Relaxed point defects in Ca2LaGeS4Cl3 (Cmc21)

Each is one defect in a periodic cell, named by the atoms that it adds and removes. Nearby atoms may have rearranged, and its site needn't be the most stable one. Unless it was free, the lattice is the bulk crystal's, which may come from another functional.

Ge in place of one S atom (Ca12Cl18Ge7La6S23, charge -2), loosely relaxed in r2SCAN:
66
Lattice="-9.4027 0 6.3564 4.7013 -8.7051 6.3564 4.7013 8.7051 6.3564" pbc="T T T"
S 0.026 -0.656 1.266
Ca -1.979 -1.353 3.157
Ca 1.98 -1.373 3.18
Ge 0.144 2.878 3.675
S -0.022 0.709 4.405
S 2.95 -4.924 4.52
S -0.014 -2.862 4.574
Ge 1.973 4.022 4.609
Cl -6.365 -1.058 5.683
Cl -3.002 -1.1 5.695
Cl 3.016 -1.109 5.679
Cl -4.722 2.158 5.822
Ca 2.672 -7.251 6.291
Ca -1.983 1.458 6.282
Ca 2.024 1.464 6.262
La 4.673 -3.417 6.401
La -0.037 5.321 6.366
Ge -0.011 -2.76 6.796
Ge 4.736 5.986 6.835
S -0.014 -0.704 7.607
S 4.614 -5.896 7.698
S -1.751 -3.789 7.735
S 1.738 -3.777 7.726
S 0.031 2.815 7.772
S -3 4.948 7.792
S 3.001 4.989 7.807
Cl 1.651 -7.603 8.828
Cl -6.351 1.053 8.848
Cl -2.983 1.085 8.832
Cl 4.599 -2.042 8.888
Cl 2.989 1.123 8.855
Cl -4.71 -2.162 8.957
Cl 6.412 1.022 8.974
Cl 0.018 6.523 9.072
Ca -2.031 -1.441 9.48
Ca 1.965 -1.4 9.51
La 4.725 3.339 9.501
La 0.056 -5.33 9.594
La -4.726 3.333 9.658
Ge -4.682 -5.952 9.99
Ge -0.03 2.723 9.987
S -0.001 0.658 10.809
S 2.883 -4.963 10.894
S -2.942 -4.913 10.914
S -0.023 -2.824 10.927
S 1.725 3.743 10.926
S -1.754 3.712 10.989
S -4.575 5.904 10.982
Cl -3.011 -1.18 12.023
Cl 2.966 -1.075 12.039
Cl 4.686 2.186 12.133
Cl 6.36 -1.046 12.164
Cl -4.599 2.095 12.32
Ca -2.719 -7.241 12.735
Ca 2.012 1.434 12.676
La -0.016 5.357 12.702
Ca -1.967 1.286 12.776
Ge -0.056 -2.778 13.187
S -0.094 -0.726 14.043
S -1.774 -3.838 14.148
S -0.001 2.843 14.117
S -2.912 4.98 14.128
Cl 3.005 1.139 15.208
Ca 2.018 -1.38 15.846
Ca -2.118 -1.679 16.025
S 0.031 0.703 17.165

Ge in place of one S atom (Ca12Cl18Ge7La6S23, charge -1, atomic moments summing to 0.5 μB), loosely relaxed in r2SCAN:
66
Lattice="-9.4027 0 6.3564 4.7013 -8.7051 6.3564 4.7013 8.7051 6.3564" pbc="T T T"
S 0.006 -0.669 1.266
Ca -1.994 -1.386 3.158
Ca 1.995 -1.386 3.16
Ge 0.11 2.84 3.659
S 0.002 0.705 4.434
S 2.942 -4.927 4.539
S -0.003 -2.855 4.58
Ge 1.997 4.07 4.551
Cl -6.377 -1.075 5.689
Cl -3.006 -1.11 5.693
Cl 3.018 -1.14 5.682
Cl -4.715 2.148 5.836
Ca 2.664 -7.256 6.315
Ca 2.016 1.344 6.332
Ca -1.991 1.432 6.285
La 4.678 -3.416 6.404
La -0.084 5.387 6.38
Ge -0.002 -2.774 6.805
Ge 4.72 5.973 6.826
S 0.005 -0.714 7.617
S 4.628 -5.899 7.718
S -1.745 -3.796 7.742
S 1.747 -3.784 7.745
S 0.024 2.836 7.743
S -2.962 4.98 7.774
S 2.978 4.957 7.77
Cl -2.976 1.06 8.836
Cl 1.659 -7.619 8.853
Cl -6.343 1.057 8.857
Cl 3.005 1.092 8.878
Cl 6.392 1.065 8.918
Cl -4.705 -2.174 8.968
Cl 4.648 -2.114 8.968
Cl -0.006 6.539 9.045
Ca -2.026 -1.455 9.492
Ca 1.977 -1.425 9.53
La 4.716 3.356 9.51
La 0.047 -5.347 9.598
La -4.657 3.324 9.618
Ge -4.696 -5.947 9.993
Ge -0.002 2.732 9.972
S 0.011 0.672 10.796
S 2.895 -4.959 10.911
S -2.948 -4.924 10.924
S -1.754 3.712 10.944
S 1.738 3.769 10.91
S -0.032 -2.838 10.968
S -4.623 5.897 10.966
Cl -3.02 -1.165 12.034
Cl 2.958 -1.048 12.058
Cl 6.337 -1.031 12.126
Cl 4.687 2.193 12.136
Cl -4.652 2.085 12.257
Ca -2.716 -7.263 12.735
Ca -1.981 1.321 12.734
Ca 2.014 1.475 12.677
La -0.019 5.353 12.71
Ge -0.051 -2.762 13.21
S -0.074 -0.696 14.015
S -0.012 2.844 14.121
S -2.926 4.963 14.111
S -1.773 -3.812 14.186
Cl 3.009 1.132 15.203
Ca 1.998 -1.358 15.869
Ca -2.058 -1.502 15.98
S 0.009 0.7 17.162

Ge in place of one Ca atom (Ca11Cl18Ge7La6S24, charge +2), loosely relaxed in r2SCAN:
66
Lattice="-9.4027 0 6.3564 4.7013 -8.7051 6.3564 4.7013 8.7051 6.3564" pbc="T T T"
S -0.142 -0.804 1.278
Ca 1.961 -1.436 2.986
Ca -2.054 -1.566 3.185
Ge 0.101 2.745 3.691
S 0.139 0.688 4.382
S 1.857 3.789 4.481
S 0.042 -2.841 4.598
S 2.941 -4.984 4.658
Cl 2.977 -0.929 5.502
Cl -4.497 2.227 5.649
Cl -2.989 -1.143 5.71
Cl -6.366 -1.279 5.758
La 4.506 -3.095 6.322
Ca -1.993 1.364 6.301
Ca 2.058 1.523 6.408
La 0.017 5.312 6.417
Ge -0.014 -2.708 6.824
Ge 4.656 5.854 6.802
S 0.004 -0.637 7.599
S 4.477 -5.762 7.723
S 1.803 -3.66 7.722
S 2.915 4.787 7.709
S -2.894 4.946 7.746
S -1.722 -3.74 7.824
Cl -6.632 1.293 7.821
S -0.042 2.81 7.799
Cl -3.244 1.015 8.793
Cl 1.749 -7.686 8.891
Cl 3.081 1.068 8.894
Cl 4.639 -2.144 8.951
Cl 0.034 6.49 9.003
Cl 6.532 1.059 9.078
Cl -4.693 -2.283 9.162
La 0.161 -5.38 9.505
Ca -1.97 -1.329 9.539
La -4.599 3.406 9.542
Ca 1.956 -1.357 9.577
La 4.675 3.326 9.616
Ge 0.006 2.728 10.027
Ge -4.712 -5.909 10.067
S -0.02 0.667 10.847
S 3.046 -4.93 10.871
S -4.691 5.883 10.928
S -0.008 -2.85 10.953
S -1.738 3.733 10.975
S 1.762 3.719 10.981
S -2.919 -4.977 11.221
Cl 6.393 -1.209 11.956
Cl -2.993 -1.075 12.117
Cl 3.05 -1.125 12.079
Cl -4.667 2.128 12.129
Cl 4.687 2.196 12.286
Ge -3.372 -6.609 12.734
Ca 7.226 1.245 12.679
Ca 2.032 1.336 12.766
Ca -2.009 1.433 12.798
La 0.024 5.348 12.777
Ge 0.049 -2.746 13.176
S -1.697 -3.819 14.071
S 0.022 -0.704 14.083
S -2.996 4.855 14.133
S 0.077 2.806 14.252
Cl 3.034 1.126 15.308
Ca -2.104 -1.63 15.774
Ca 2.143 -1.469 15.934
S 0.292 0.806 17.55

Ge in place of one Ca atom (Ca11Cl18Ge7La6S24, charge +1, atomic moments summing to 0.7 μB), loosely relaxed in r2SCAN:
66
Lattice="-9.4027 0 6.3564 4.7013 -8.7051 6.3564 4.7013 8.7051 6.3564" pbc="T T T"
S -0.112 -0.754 1.249
Ca 2 -1.343 3.004
Ca -2.031 -1.516 3.174
Ge 0.063 2.739 3.655
S 0.055 0.69 4.419
S 1.789 3.799 4.53
S 2.938 -4.975 4.618
S 0.049 -2.837 4.585
Cl 2.985 -1.002 5.571
Cl -2.994 -1.122 5.702
Cl -4.654 2.181 5.744
Cl -6.385 -1.169 5.778
La 4.569 -3.189 6.333
Ca -2.035 1.403 6.313
Ca 2.03 1.473 6.377
La -0.008 5.32 6.419
Ge 0.01 -2.741 6.809
Ge 4.659 5.89 6.801
S 0.017 -0.673 7.6
S 4.623 -5.829 7.694
S 1.796 -3.725 7.734
S 2.918 4.841 7.728
S -1.715 -3.768 7.788
S -0.027 2.816 7.786
S -2.929 4.917 7.761
Cl -6.479 1.195 8.58
Cl -3.065 1.063 8.85
Cl 1.726 -7.647 8.883
Cl 3.062 1.083 8.883
Cl 4.646 -2.154 8.957
Cl 6.498 1.055 9.009
Cl 0.013 6.521 9.005
Cl -4.682 -2.251 9.107
Ca -1.973 -1.375 9.516
La -4.689 3.326 9.53
La 0.097 -5.374 9.551
Ca 1.975 -1.375 9.551
La 4.698 3.343 9.579
Ge -4.71 -5.907 10.016
Ge 0.003 2.736 10.018
S 0.002 0.672 10.836
S 2.997 -4.937 10.871
S -4.709 5.848 10.928
S 0.005 -2.844 10.965
S -1.744 3.737 10.963
S 1.755 3.747 10.959
S -2.948 -4.908 11.054
Cl 6.379 -1.172 11.98
Cl -3.001 -1.094 12.074
Cl 3.025 -1.122 12.072
Cl -4.687 2.133 12.153
Cl 4.708 2.167 12.214
Ge -3.085 -6.724 12.66
Ca 7.313 1.299 12.685
Ca 2.041 1.382 12.728
Ca -2.012 1.41 12.755
La -0.015 5.374 12.752
Ge 0.025 -2.765 13.192
S -1.749 -3.824 14.055
S 0 -0.717 14.069
S -2.983 4.903 14.12
S 0.043 2.818 14.182
Cl 3.033 1.115 15.267
Ca -2.096 -1.613 15.807
Ca 2.083 -1.452 15.955
S 0.237 0.802 17.407

Ge in place of one La atom (Ca12Cl18Ge7La5S24, charge +1), loosely relaxed in r2SCAN:
66
Lattice="-9.4027 0 6.3564 4.7013 -8.7051 6.3564 4.7013 8.7051 6.3564" pbc="T T T"
S -0.01 -0.677 1.275
Ca -1.993 -1.375 3.198
Ca 2.015 -1.366 3.244
Ge -0.025 2.831 3.714
S -0.061 0.763 4.435
S 1.717 3.883 4.525
S -0.045 -2.846 4.62
S 3.052 -4.758 4.898
Cl -6.378 -1.139 5.746
Cl -3.046 -1.041 5.686
Cl 2.947 -0.95 5.653
Cl -4.678 2.199 5.789
Ca 2.03 1.43 6.279
Ge 4.672 -4.338 6.412
Ca -7.256 1.329 6.377
Ca -2.021 1.45 6.399
La -0.021 5.38 6.439
Ge -0.142 -2.715 6.848
Ge 4.703 5.967 6.829
S -0.17 -0.647 7.638
S 4.662 -6.104 7.747
S -2.801 4.937 7.744
S 2.888 5.017 7.725
S -1.855 -3.765 7.832
S 1.614 -3.686 7.779
Cl 4.713 -2.671 7.777
S 0.047 2.852 7.789
Cl 1.666 -7.601 8.821
Cl 3.054 1.009 8.821
Cl -6.379 1.183 8.921
Cl -3.005 1.166 8.92
Cl -4.729 -2.092 9.013
Cl 0.05 6.66 8.977
Cl 6.445 1.259 9.058
La 0.104 -5.304 9.517
Ca 1.807 -1.336 9.479
La 4.467 3.384 9.527
La -4.603 3.401 9.621
Ca -2.107 -1.343 9.699
Ge 0.012 2.785 10.017
Ge -4.697 -5.884 10.106
S 2.927 -4.816 10.874
S 0.013 0.754 10.872
S -0.024 -2.845 10.971
S 1.77 3.787 10.96
S -1.703 3.855 10.969
S -4.673 5.928 10.957
S -3.074 -4.726 11.272
Cl 6.339 -1.178 11.779
Cl 3.06 -1.084 11.906
Cl -2.915 -0.858 12.181
Cl 4.689 2.192 12.175
Cl -4.724 2.334 12.286
Ca 7.27 1.224 12.63
Ca 2.031 1.406 12.769
Ca -2.059 1.568 12.757
La 0.075 5.409 12.816
Ge 0.143 -2.743 13.186
S 0.198 -0.673 14.005
S -1.538 -3.767 14.184
S -3.004 4.931 14.201
S 0.008 2.93 14.274
Cl 2.969 1.236 15.396
Ca -1.888 -1.374 15.688
Ca 2.119 -1.454 15.91
S 0.033 0.774 17.238

Ge in place of one La atom (Ca12Cl18Ge7La5S24, charge -1), loosely relaxed in r2SCAN:
66
Lattice="-9.4027 0 6.3564 4.7013 -8.7051 6.3564 4.7013 8.7051 6.3564" pbc="T T T"
S 0.052 -0.691 1.281
Ca -2.006 -1.417 3.122
Ca 2.05 -1.404 3.263
Ge -0.01 2.761 3.603
S -0.02 0.69 4.392
S -0.015 -2.841 4.614
S 1.753 3.713 4.565
S 3.021 -4.922 4.666
Cl -6.373 -1.121 5.648
Cl -3.017 -1.1 5.647
Cl 2.997 -1.044 5.723
Cl -4.686 2.126 5.797
La -0.031 5.407 6.22
Ca 2.687 -7.298 6.318
Ca -1.98 1.392 6.346
Ca 2.018 1.369 6.313
Ge -0.025 -2.758 6.849
Ge 4.733 5.958 6.818
S 4.707 -5.901 7.701
S -0.049 -0.693 7.652
S 0.019 2.886 7.734
S -2.905 4.946 7.724
S 2.96 4.959 7.728
S -1.793 -3.768 7.775
S 1.71 -3.777 7.778
Cl 1.665 -7.609 8.833
Cl -6.361 1.106 8.863
Cl -2.994 1.12 8.867
Cl 3.023 1.103 8.867
Cl 6.398 1.134 8.927
Cl 0.011 6.583 8.89
Cl -4.698 -2.116 8.954
Cl 4.678 -2.321 9.442
Ca 2.063 -1.428 9.482
La 4.651 3.376 9.538
La 0.027 -5.319 9.557
Ca -2.041 -1.399 9.63
La -4.662 3.374 9.561
Ge -4.686 -5.982 10.022
Ge 0.003 2.787 9.96
S 0.02 0.738 10.796
S 2.914 -5.003 10.914
S -1.735 3.799 10.929
S 1.753 3.808 10.906
S -4.7 5.891 10.946
S -2.999 -4.922 11.033
S 0.028 -2.822 10.963
Cl 6.441 -1.074 12.086
Cl -3.003 -1.029 12.092
Cl 2.97 -1.021 12.097
Cl -4.695 2.24 12.205
Cl 4.694 2.173 12.151
Ge -4.71 -3.876 12.612
Ca -2.662 -7.332 12.696
Ca -2.032 1.388 12.691
Ca 2.003 1.474 12.697
La 0.022 5.358 12.762
Ge 0.006 -2.762 13.194
S -0.01 -0.697 14.002
S -1.701 -3.808 14.139
S -2.932 4.943 14.135
S -0.016 2.841 14.161
Cl 2.99 1.155 15.251
Ca -2.096 -1.474 15.822
Ca 2.026 -1.419 15.829
S 0.017 0.665 17.162
